Relaxed structures: Fd-3m LaRh2(110) on C2/m NbAs2(001)

3 cells of LaRh2(110) on 8 of NbAs2(001), with [1-1-2] along [100]; the film is strained by +3.1% and +0.2% in the plane and −1.3% along its normal. The learned potential PET-MAD placed the film on the substrate, for up to three pairs of terminations. DFT then relaxed up to 6 Å on each side of the interface, with the rest of the substrate held and the rest of the film rigid, and the same atoms of each slab alone.

The interface (64 As, 30 La, 32 Nb and 60 Rh atoms), relaxed in r2SCAN+rVV10:
186
Lattice="0 9.3619 0 -13.618 0 0 0 0 40.32" pbc="T T F"
As -10.213 3.138 7.384
As -6.808 3.138 7.384
As -3.404 3.138 7.384
As 0.001 3.138 7.384
As -11.915 7.819 7.384
As -8.511 7.819 7.384
As -5.106 7.819 7.384
As -1.702 7.819 7.384
Nb -11.915 1.639 8.775
Nb -8.51 1.639 8.775
Nb -5.106 1.639 8.775
Nb -1.701 1.639 8.775
Nb -10.213 6.32 8.775
Nb -6.808 6.32 8.775
Nb -3.404 6.32 8.775
Nb 0.001 6.32 8.775
As -11.912 4.295 9.329
As -8.508 4.295 9.329
As -5.103 4.295 9.329
As -1.699 4.295 9.329
As -13.615 8.976 9.329
As -10.21 8.976 9.329
As -6.806 8.976 9.329
As -3.401 8.976 9.329
As -10.213 2.13 10.873
As -6.809 2.13 10.873
As -3.404 2.13 10.873
As 0 2.13 10.873
As -11.916 6.811 10.873
As -8.511 6.811 10.873
As -5.107 6.811 10.873
As -1.702 6.811 10.873
Nb -11.915 0.12 11.466
Nb -8.51 0.12 11.466
Nb -5.106 0.12 11.466
Nb -1.701 0.12 11.466
Nb -10.213 4.801 11.466
Nb -6.808 4.801 11.466
Nb -3.404 4.801 11.466
Nb 0.001 4.801 11.466
As -11.916 3.963 13.33
As -8.511 3.963 13.33
As -5.107 3.963 13.33
As -1.702 3.963 13.33
As -10.213 8.644 13.33
As -6.809 8.644 13.33
As -3.405 8.644 13.33
As 0 8.644 13.33
As -11.916 1.551 13.718
As -8.511 1.551 13.718
As -5.107 1.551 13.718
As -1.702 1.551 13.718
As -10.213 6.232 13.718
As -6.809 6.232 13.718
As -3.405 6.232 13.718
As 0 6.232 13.718
Nb -13.61 0.707 15.605
Nb -10.227 0.729 15.625
Nb -6.816 0.704 15.583
Nb -3.391 0.716 15.583
Nb -11.937 5.378 15.585
Nb -8.51 5.388 15.604
Nb -5.094 5.383 15.581
Nb -1.704 5.403 15.602
As -3.383 3.374 16.146
As -8.503 8.067 16.14
As -13.608 3.391 16.249
As -11.934 8.072 16.221
As -5.115 8.076 16.218
As -1.698 8.078 16.23
As -10.212 3.39 16.26
As -6.834 3.386 16.258
As -5.127 1.274 17.566
As -1.666 1.315 17.62
As -10.285 5.97 17.572
As -6.735 6.003 17.65
As -0.018 6.023 17.62
As -8.489 1.243 17.666
As -11.936 1.326 17.723
As -3.409 5.951 17.659
Nb -5.073 3.889 18.227
Nb -1.74 3.905 18.245
Nb -10.171 8.582 18.211
Nb -3.396 8.712 18.229
Nb -11.921 3.992 18.335
Nb -8.522 4.125 18.348
Nb -6.889 8.613 18.278
Nb -0.033 8.667 18.33
As -8.585 6.784 19.547
As -3.387 2.546 19.738
As -11.87 7.762 19.891
Rh -8.073 1.625 20.014
Rh -11.599 0.933 20.21
As -10.224 2.965 20.209
As -6.76 3.707 20.192
As -1.867 8.12 20.246
As -13.589 4.274 20.328
As -5.942 0.229 20.475
La -4.674 6.42 20.496
Rh -3.554 0.404 20.884
Rh -2.367 4.405 20.947
Rh -11.79 5.711 21.058
Rh -7.08 7.553 21.17
La -1.13 1.834 22.006
Rh -12.013 3.263 22.005
La -9.852 8.383 22.095
La -8.655 4.952 22.211
Rh -9.624 1.935 22.341
Rh -2.536 6.755 22.259
La -4.905 2.755 22.388
La -13.389 8.026 22.438
Rh -7.331 0.53 22.483
Rh -0.406 5.096 22.574
Rh -5.019 8.415 22.651
Rh -11.852 1.137 23.626
Rh -2.664 9.126 23.611
Rh -2.767 4.39 23.669
Rh -11.711 5.806 23.68
Rh -7.41 7.507 23.748
Rh -7.5 2.765 23.772
La -4.693 6.445 24.645
La -13.616 3.475 24.939
La -10.255 3.562 24.917
La -5.551 0.427 25.04
Rh -0.49 0.435 24.998
Rh -2.763 2.014 24.972
Rh -7.377 5.125 25.003
Rh -9.599 6.671 25.02
Rh -11.855 8.176 24.977
La -9.064 0.401 25.105
Rh -5.088 3.54 25.059
La -1.243 6.681 25.113
Rh -11.879 1.203 26.323
Rh -7.338 2.764 26.323
Rh -2.8 4.323 26.323
Rh -11.877 5.885 26.323
Rh -7.339 7.444 26.323
Rh -2.798 9.006 26.323
Rh -7.337 0.425 27.654
Rh -9.607 1.978 27.654
La -4.477 1.99 27.656
La -1.122 1.974 27.654
Rh -11.876 3.546 27.654
La -9.017 5.111 27.656
La -5.661 5.095 27.654
Rh -0.528 5.098 27.654
Rh -2.797 6.667 27.654
La -13.556 8.232 27.656
La -10.201 8.215 27.654
Rh -5.068 8.219 27.654
Rh -11.883 1.18 29.018
Rh -7.327 2.781 29.021
Rh -2.805 4.301 29.018
Rh -11.866 5.902 29.021
Rh -7.344 7.421 29.018
Rh -2.788 9.023 29.021
La -9.009 0.427 30.197
La -5.666 0.413 30.198
La -13.548 3.548 30.197
La -10.206 3.534 30.198
La -4.469 6.668 30.197
La -1.127 6.654 30.198
Rh -0.527 0.421 30.383
Rh -2.793 1.982 30.379
Rh -5.067 3.542 30.383
Rh -7.332 5.103 30.379
Rh -9.606 6.663 30.383
Rh -11.871 8.223 30.379
Rh -11.904 1.176 31.685
Rh -7.305 2.785 31.685
Rh -2.825 4.297 31.685
Rh -11.844 5.905 31.685
Rh -7.364 7.418 31.685
Rh -2.766 9.026 31.685
Rh -9.604 1.98 32.726
Rh -0.525 5.1 32.726
Rh -5.065 8.221 32.726
Rh -7.336 0.416 32.762
Rh -11.875 3.537 32.762
Rh -2.797 6.657 32.762
La -4.642 1.747 32.949
La -9.182 4.867 32.949
La -0.103 7.988 32.949
La -0.963 2.266 32.977
La -5.502 5.387 32.977
La -10.041 8.507 32.977

The strained slab of Fd-3m LaRh2(110) alone (30 La and 60 Rh atoms), relaxed in r2SCAN+rVV10:
90
Lattice="0 9.3619 0 -13.618 0 0 0 0 25.6" pbc="T T F"
Rh -11.919 1.054 6.913
Rh -7.337 2.912 6.912
Rh -2.843 4.177 6.913
Rh -11.864 6.025 6.912
Rh -7.375 7.301 6.911
Rh -2.785 9.151 6.913
La -9.136 4.952 7.644
La -4.591 1.842 7.663
La -1.039 2.125 7.656
La -5.584 5.249 7.656
La -0.054 8.079 7.656
La -10.117 8.363 7.661
Rh -7.354 0.423 8.134
Rh -11.895 3.542 8.135
Rh -2.815 6.665 8.135
Rh -9.625 1.98 8.185
Rh -0.546 5.102 8.183
Rh -5.084 8.225 8.184
Rh -11.911 1.181 9.44
Rh -7.34 2.784 9.44
Rh -2.832 4.303 9.44
Rh -11.879 5.903 9.44
Rh -7.372 7.423 9.439
Rh -2.8 9.025 9.441
Rh -0.545 0.421 10.65
Rh -5.085 3.542 10.649
Rh -9.624 6.663 10.648
La -9.066 0.387 10.657
La -5.645 0.456 10.658
Rh -2.815 1.983 10.654
La -13.605 3.507 10.656
La -10.182 3.58 10.655
Rh -7.354 5.104 10.653
La -4.527 6.628 10.656
La -1.105 6.698 10.657
Rh -11.894 8.224 10.654
Rh -11.895 1.202 12.036
Rh -7.354 2.764 12.036
Rh -2.816 4.323 12.036
Rh -11.893 5.885 12.036
Rh -7.356 7.443 12.036
Rh -2.815 9.005 12.036
Rh -7.353 0.425 13.368
Rh -9.623 1.977 13.367
La -4.493 1.99 13.369
La -1.138 1.974 13.368
Rh -11.892 3.545 13.368
La -9.033 5.11 13.369
La -5.678 5.094 13.368
Rh -0.544 5.098 13.367
Rh -2.814 6.666 13.368
La -13.572 8.231 13.369
La -10.217 8.215 13.368
Rh -5.084 8.219 13.367
Rh -11.9 1.18 14.732
Rh -7.343 2.781 14.734
Rh -2.821 4.3 14.732
Rh -11.883 5.902 14.734
Rh -7.36 7.421 14.732
Rh -2.804 9.022 14.734
La -9.025 0.427 15.91
La -5.683 0.413 15.911
La -13.564 3.547 15.91
La -10.222 3.533 15.911
La -4.485 6.668 15.91
La -1.143 6.654 15.911
Rh -0.544 0.421 16.097
Rh -2.809 1.982 16.092
Rh -5.083 3.542 16.097
Rh -7.348 5.102 16.092
Rh -9.622 6.662 16.097
Rh -11.888 8.223 16.092
Rh -11.92 1.176 17.398
Rh -7.321 2.784 17.399
Rh -2.841 4.296 17.398
Rh -11.861 5.905 17.399
Rh -7.381 7.417 17.398
Rh -2.782 9.026 17.399
Rh -9.62 1.979 18.44
Rh -0.542 5.1 18.44
Rh -5.081 8.22 18.44
Rh -7.352 0.416 18.475
Rh -11.892 3.536 18.475
Rh -2.813 6.657 18.475
La -4.659 1.746 18.663
La -0.979 2.266 18.691
La -9.198 4.867 18.663
La -5.518 5.386 18.691
La -0.119 7.987 18.663
La -10.058 8.507 18.691

The interface (64 As, 30 La, 32 Nb and 60 Rh atoms), relaxed in r2SCAN+rVV10:
186
Lattice="0 9.3619 0 -13.618 0 0 0 0 38.4" pbc="T T F"
As -11.915 0.723 6.543
As -8.51 0.723 6.543
As -5.106 0.723 6.543
As -1.701 0.723 6.543
As -10.212 5.404 6.543
As -6.808 5.404 6.543
As -3.403 5.404 6.543
As 0.001 5.404 6.543
As -10.212 2.425 7.001
As -6.808 2.425 7.001
As -3.403 2.425 7.001
As 0.001 2.425 7.001
As -11.915 7.106 7.001
As -8.51 7.106 7.001
As -5.106 7.106 7.001
As -1.701 7.106 7.001
Nb -11.917 1.637 9.024
Nb -8.512 1.637 9.024
Nb -5.108 1.637 9.024
Nb -1.703 1.637 9.024
Nb -10.215 6.318 9.024
Nb -6.81 6.318 9.024
Nb -3.406 6.318 9.024
Nb -0.001 6.318 9.024
As -11.914 4.31 9.537
As -8.509 4.31 9.537
As -5.105 4.31 9.537
As -1.7 4.31 9.537
As -13.616 8.991 9.537
As -10.211 8.991 9.537
As -6.807 8.991 9.537
As -3.402 8.991 9.537
As -10.216 2.135 11.096
As -6.812 2.135 11.096
As -3.407 2.135 11.096
As -0.003 2.135 11.096
As -11.919 6.815 11.096
As -8.514 6.815 11.096
As -5.11 6.815 11.096
As -1.705 6.815 11.096
Nb -11.916 0.115 11.653
Nb -8.511 0.115 11.653
Nb -5.107 0.115 11.653
Nb -1.702 0.115 11.653
Nb -10.213 4.796 11.653
Nb -6.809 4.796 11.653
Nb -3.405 4.796 11.653
Nb 0 4.796 11.653
As -11.916 3.963 13.526
As -8.511 3.963 13.526
As -5.107 3.963 13.526
As -1.702 3.963 13.526
As -10.213 8.644 13.526
As -6.809 8.644 13.526
As -3.405 8.644 13.526
As 0 8.644 13.526
As -11.924 1.532 13.91
As -8.509 1.528 13.913
As -5.102 1.523 13.927
As -1.697 1.533 13.916
As -13.609 6.196 13.915
As -10.231 6.221 13.901
As -6.81 6.227 13.895
As -3.392 6.211 13.907
Nb -13.604 0.68 15.825
Nb -10.224 0.705 15.791
Nb -6.812 0.69 15.819
Nb -3.392 0.697 15.819
Nb -1.696 5.327 15.803
Nb -11.9 5.35 15.791
Nb -8.527 5.409 15.777
Nb -5.095 5.395 15.757
As -6.877 3.409 16.195
As -1.661 8.036 16.263
As -8.515 8.065 16.331
As -13.606 3.33 16.422
As -10.262 3.376 16.379
As -3.355 3.354 16.38
As -11.88 8.04 16.351
As -5.153 8.045 16.38
As -13.561 5.876 17.737
As -6.813 5.96 17.836
As -8.48 1.194 17.906
As -3.383 5.931 17.866
As -11.882 1.206 17.983
As -5.133 1.203 18.023
As -1.703 1.291 18.023
As -10.268 5.878 18.086
Nb -5.231 3.814 18.211
Nb -8.521 3.981 18.299
Nb -3.344 8.525 18.267
Nb -0.009 8.539 18.322
Nb -10.122 8.612 18.391
Nb -12.073 3.77 18.591
Nb -1.558 4.02 18.612
Nb -6.913 8.485 18.552
Rh -13.578 1.345 19.898
Rh -9.493 2.413 19.858
Rh -8.844 7.008 19.92
Rh -3.96 4.673 19.956
Rh -0.026 6.33 20.046
Rh -4.752 9.172 20.089
La -6.654 1.929 20.869
Rh -13.454 3.772 20.923
Rh -9.191 0.114 21.002
La -2.92 2.047 21.07
La -6.918 5.194 21.075
La -10.596 5.105 21.221
Rh -6.814 8.143 21.223
Rh -11.475 2.075 21.34
La -1.762 8.207 21.29
La -11.884 8.42 21.284
Rh -4.424 6.766 21.423
Rh -2.007 5.142 21.485
Rh -0.136 1.319 22.517
Rh -9.03 2.697 22.51
Rh -4.468 4.289 22.533
Rh -13.38 5.884 22.603
Rh -9.008 7.389 22.595
Rh -4.598 9.077 22.64
La -7.327 0.435 23.849
Rh -6.745 3.515 23.828
Rh -2.254 0.43 23.912
Rh -4.483 2.007 23.891
La -11.865 3.54 23.906
La -1.623 3.522 23.879
Rh -9 5.063 23.854
Rh -11.246 6.684 23.943
Rh -13.547 8.267 23.863
La -10.686 0.464 23.951
La -6.17 6.633 23.955
La -2.798 6.652 24.002
Rh -13.555 1.205 25.214
Rh -9.014 2.767 25.214
Rh -4.476 4.326 25.214
Rh -13.553 5.887 25.214
Rh -9.016 7.446 25.214
Rh -4.475 9.008 25.214
Rh -9.013 0.427 26.546
Rh -11.283 1.98 26.545
La -6.154 1.992 26.547
La -2.799 1.976 26.546
Rh -13.552 3.548 26.546
La -10.693 5.113 26.547
La -7.338 5.097 26.546
Rh -2.205 5.101 26.545
Rh -4.474 6.669 26.546
La -11.877 8.218 26.546
Rh -6.744 8.221 26.545
La -1.614 8.234 26.547
Rh -13.56 1.182 27.91
Rh -9.003 2.784 27.912
Rh -4.481 4.303 27.91
Rh -13.543 5.904 27.912
Rh -9.021 7.424 27.91
Rh -4.464 9.025 27.912
La -10.685 0.429 29.088
La -7.343 0.415 29.089
La -11.882 3.536 29.089
La -1.606 3.55 29.088
La -6.146 6.671 29.088
La -2.803 6.657 29.089
Rh -2.204 0.424 29.275
Rh -4.469 1.984 29.27
Rh -6.743 3.544 29.275
Rh -9.008 5.105 29.27
Rh -11.282 6.665 29.275
Rh -13.548 8.226 29.27
Rh -13.58 1.179 30.577
Rh -8.981 2.787 30.577
Rh -4.502 4.299 30.577
Rh -13.521 5.908 30.577
Rh -9.041 7.42 30.577
Rh -4.442 9.028 30.577
Rh -11.28 1.982 31.618
Rh -2.202 5.103 31.618
Rh -6.741 8.223 31.618
Rh -9.012 0.418 31.653
Rh -13.552 3.539 31.653
Rh -4.473 6.66 31.653
La -6.319 1.749 31.841
La -10.858 4.87 31.841
La -1.779 7.99 31.841
La -2.639 2.268 31.869
La -7.178 5.389 31.869
La -11.718 8.509 31.869

The interface (64 As, 30 La, 32 Nb and 60 Rh atoms), relaxed in r2SCAN+rVV10:
186
Lattice="0 9.3619 0 -13.618 0 0 0 0 40.32" pbc="T T F"
As -10.213 3.138 6.993
As -6.808 3.138 6.993
As -3.404 3.138 6.993
As 0.001 3.138 6.993
As -11.915 7.819 6.993
As -8.511 7.819 6.993
As -5.106 7.819 6.993
As -1.702 7.819 6.993
Nb -11.915 1.639 8.384
Nb -8.51 1.639 8.384
Nb -5.106 1.639 8.384
Nb -1.701 1.639 8.384
Nb -10.213 6.32 8.384
Nb -6.808 6.32 8.384
Nb -3.404 6.32 8.384
Nb 0.001 6.32 8.384
As -11.912 4.295 8.938
As -8.508 4.295 8.938
As -5.103 4.295 8.938
As -1.699 4.295 8.938
As -13.615 8.976 8.938
As -10.21 8.976 8.938
As -6.806 8.976 8.938
As -3.401 8.976 8.938
As -10.213 2.13 10.482
As -6.809 2.13 10.482
As -3.404 2.13 10.482
As 0 2.13 10.482
As -11.916 6.811 10.482
As -8.511 6.811 10.482
As -5.107 6.811 10.482
As -1.702 6.811 10.482
Nb -11.915 0.12 11.075
Nb -8.51 0.12 11.075
Nb -5.106 0.12 11.075
Nb -1.701 0.12 11.075
Nb -10.213 4.801 11.075
Nb -6.808 4.801 11.075
Nb -3.404 4.801 11.075
Nb 0.001 4.801 11.075
As -11.916 3.963 12.939
As -8.511 3.963 12.939
As -5.107 3.963 12.939
As -1.702 3.963 12.939
As -10.213 8.644 12.939
As -6.809 8.644 12.939
As -3.405 8.644 12.939
As 0 8.644 12.939
As -11.916 1.551 13.327
As -8.511 1.551 13.327
As -5.107 1.551 13.327
As -1.702 1.551 13.327
As -10.213 6.232 13.327
As -6.809 6.232 13.327
As -3.405 6.232 13.327
As 0 6.232 13.327
Nb -13.603 0.705 15.204
Nb -10.211 0.723 15.21
Nb -6.788 0.7 15.212
Nb -3.392 0.708 15.231
Nb -11.905 5.381 15.2
Nb -8.491 5.38 15.185
Nb -5.094 5.382 15.187
Nb -1.695 5.367 15.207
As -11.919 8.06 15.742
As -10.224 3.384 15.812
As -6.798 3.381 15.822
As -8.477 8.067 15.819
As -5.106 8.057 15.833
As -1.673 8.053 15.771
As -13.586 3.36 15.872
As -3.369 3.375 15.854
As -8.462 1.344 17.211
As -13.601 5.92 17.232
As -10.16 5.943 17.206
As -3.407 5.928 17.232
As -6.789 6.037 17.213
As -11.916 1.263 17.303
As -5.105 1.33 17.276
As -1.666 1.254 17.282
Nb -13.566 8.501 17.846
Nb -10.197 8.615 17.782
Nb -3.412 8.568 17.808
Nb -11.888 3.953 17.934
Nb -8.492 3.974 17.861
Nb -5.107 3.991 17.853
Nb -1.639 3.969 17.934
Nb -6.77 8.712 17.938
As -11.805 7.082 19.196
As -1.82 7.119 19.371
Rh -8.573 1.106 19.649
As -8.552 7.911 19.569
As -10.155 2.901 19.674
As -3.435 3.284 19.671
As -7.163 4.621 19.892
As -13.37 3.333 20.084
As -4.69 8.763 20.077
La -1.812 0.985 20.312
Rh -4.894 4.985 20.415
Rh -13.538 7.842 20.626
La -5.661 2.256 21.501
Rh -8.787 3.797 21.486
La -10.598 8.936 21.568
Rh -11.306 2.483 21.693
La -1.804 5.092 21.668
La -11.72 5.474 21.728
Rh -4.497 7.022 21.846
Rh -13.286 0.769 21.934
La -7.116 8.427 21.945
Rh -2.175 8.238 21.974
Rh -6.747 5.46 22.163
Rh -8.866 1.528 22.899
Rh -4.411 0.07 22.992
Rh -13.504 3.224 22.995
Rh -4.351 4.675 23.101
Rh -9.05 6.135 23.11
Rh -13.398 7.816 23.18
La -1.693 0.992 24.175
Rh -8.961 8.559 24.323
Rh -6.652 0.787 24.363
Rh -4.384 2.366 24.419
La -7.181 3.775 24.379
La -10.559 3.87 24.366
Rh -2.104 3.938 24.429
Rh -13.414 5.469 24.414
La -2.618 7.032 24.439
Rh -11.202 7.056 24.434
La -11.809 0.793 24.472
La -5.999 7.015 24.589
Rh -8.954 1.581 25.609
Rh -4.367 0.014 25.692
Rh -13.447 3.102 25.682
Rh -4.377 4.696 25.714
Rh -8.908 6.251 25.725
Rh -13.487 7.837 25.723
Rh -13.447 0.772 27.04
Rh -11.178 2.34 27.04
La -6.048 2.328 27.042
La -2.693 2.344 27.04
Rh -8.908 3.893 27.04
La -1.509 5.448 27.042
La -11.772 5.465 27.04
Rh -6.639 5.461 27.04
Rh -4.368 7.013 27.04
La -10.588 8.569 27.042
La -7.233 8.585 27.04
Rh -2.099 8.582 27.04
Rh -8.894 1.535 28.335
Rh -4.354 4.656 28.335
Rh -13.433 7.776 28.335
Rh -4.369 0.015 28.399
Rh -13.448 3.135 28.399
Rh -8.909 6.256 28.399
La -11.713 0.738 29.71
La -1.51 0.815 29.657
La -10.589 3.935 29.657
La -7.174 3.858 29.71
La -2.634 6.979 29.71
La -6.05 7.056 29.657
Rh -6.637 0.821 29.778
Rh -4.408 2.348 29.766
Rh -2.098 3.942 29.778
Rh -13.487 5.469 29.766
Rh -11.177 7.062 29.778
Rh -8.948 8.59 29.766
Rh -8.914 1.585 30.934
Rh -4.375 4.706 30.934
Rh -13.453 7.827 30.934
Rh -4.406 0.037 31.081
Rh -13.484 3.157 31.081
Rh -8.945 6.278 31.081
Rh -13.479 0.796 32.187
Rh -11.183 2.377 32.151
Rh -8.939 3.917 32.187
Rh -6.643 5.498 32.151
Rh -4.4 7.037 32.187
Rh -2.104 8.618 32.151
La -2.771 2.305 32.383
La -11.85 5.426 32.383
La -7.31 8.546 32.383
La -6.429 2.762 32.892
La -1.89 5.883 32.892
La -10.969 9.003 32.892
Rh -8.888 1.384 33.443
Rh -4.349 4.505 33.443
Rh -13.427 7.625 33.443

The strained slab of Fd-3m LaRh2(110) alone (30 La and 60 Rh atoms), relaxed in r2SCAN+rVV10:
90
Lattice="0 9.3619 0 -13.618 0 0 0 0 26.88" pbc="T T F"
La -6.626 3.193 6.751
Rh -8.486 1.685 7.236
Rh -4.593 4.368 7.252
Rh -12.995 7.492 7.374
La -1.569 5.672 8.146
La -10.581 8.688 8.224
La -2.967 2.124 8.505
La -11.574 5.223 8.471
Rh -4.048 6.835 8.536
La -6.774 8.789 8.534
Rh -10.907 2.147 8.646
Rh -1.776 8.387 8.646
Rh -13.205 0.63 8.65
Rh -8.759 3.905 8.702
Rh -6.468 5.522 8.762
Rh -13.208 3.017 9.749
Rh -8.648 1.424 9.836
Rh -4.069 4.573 9.83
Rh -8.74 6.268 9.765
Rh -4.1 9.191 9.768
Rh -13.176 7.684 9.91
La -6.753 3.542 10.788
Rh -1.811 3.814 11.036
Rh -13.195 5.348 11.045
Rh -6.355 0.603 11.132
La -1.24 0.731 11.091
Rh -4.05 2.193 11.106
Rh -10.936 6.94 11.107
Rh -8.682 8.496 11.098
La -11.475 0.688 11.173
La -10.259 3.829 11.185
La -5.852 6.866 11.171
La -2.41 6.899 11.181
Rh -8.626 1.493 12.431
Rh -13.18 3.036 12.423
Rh -4.099 4.568 12.429
Rh -8.634 6.136 12.418
Rh -13.202 7.692 12.459
Rh -4.096 9.251 12.474
Rh -13.17 0.662 13.773
Rh -10.901 2.231 13.773
La -5.771 2.218 13.775
La -2.416 2.234 13.773
Rh -8.631 3.783 13.773
La -1.232 5.339 13.775
La -11.495 5.355 13.773
Rh -6.362 5.351 13.773
Rh -4.091 6.904 13.773
La -10.311 8.459 13.775
La -6.956 8.475 13.773
Rh -1.822 8.472 13.773
Rh -8.617 1.425 15.068
Rh -13.171 3.026 15.132
Rh -4.078 4.546 15.068
Rh -8.632 6.146 15.132
Rh -13.156 7.666 15.068
Rh -4.093 9.267 15.132
La -11.436 0.628 16.443
La -1.234 0.705 16.39
La -6.897 3.748 16.443
La -10.312 3.825 16.39
La -5.773 6.946 16.39
La -2.357 6.869 16.443
Rh -6.36 0.711 16.512
Rh -4.131 2.239 16.499
Rh -1.821 3.832 16.512
Rh -13.21 5.359 16.499
Rh -10.9 6.953 16.512
Rh -8.671 8.48 16.499
Rh -8.637 1.475 17.667
Rh -4.098 4.596 17.667
Rh -13.177 7.717 17.667
Rh -13.207 3.047 17.814
Rh -8.668 6.168 17.814
Rh -4.129 9.289 17.814
Rh -13.202 0.686 18.92
Rh -10.906 2.267 18.884
Rh -8.662 3.807 18.92
Rh -6.366 5.388 18.884
Rh -4.123 6.928 18.92
Rh -1.827 8.509 18.884
La -2.494 2.195 19.117
La -11.573 5.316 19.117
La -7.034 8.437 19.117
La -6.152 2.652 19.625
La -1.613 5.773 19.625
La -10.692 8.893 19.625
Rh -8.611 1.274 20.176
Rh -4.072 4.395 20.176
Rh -13.15 7.515 20.176
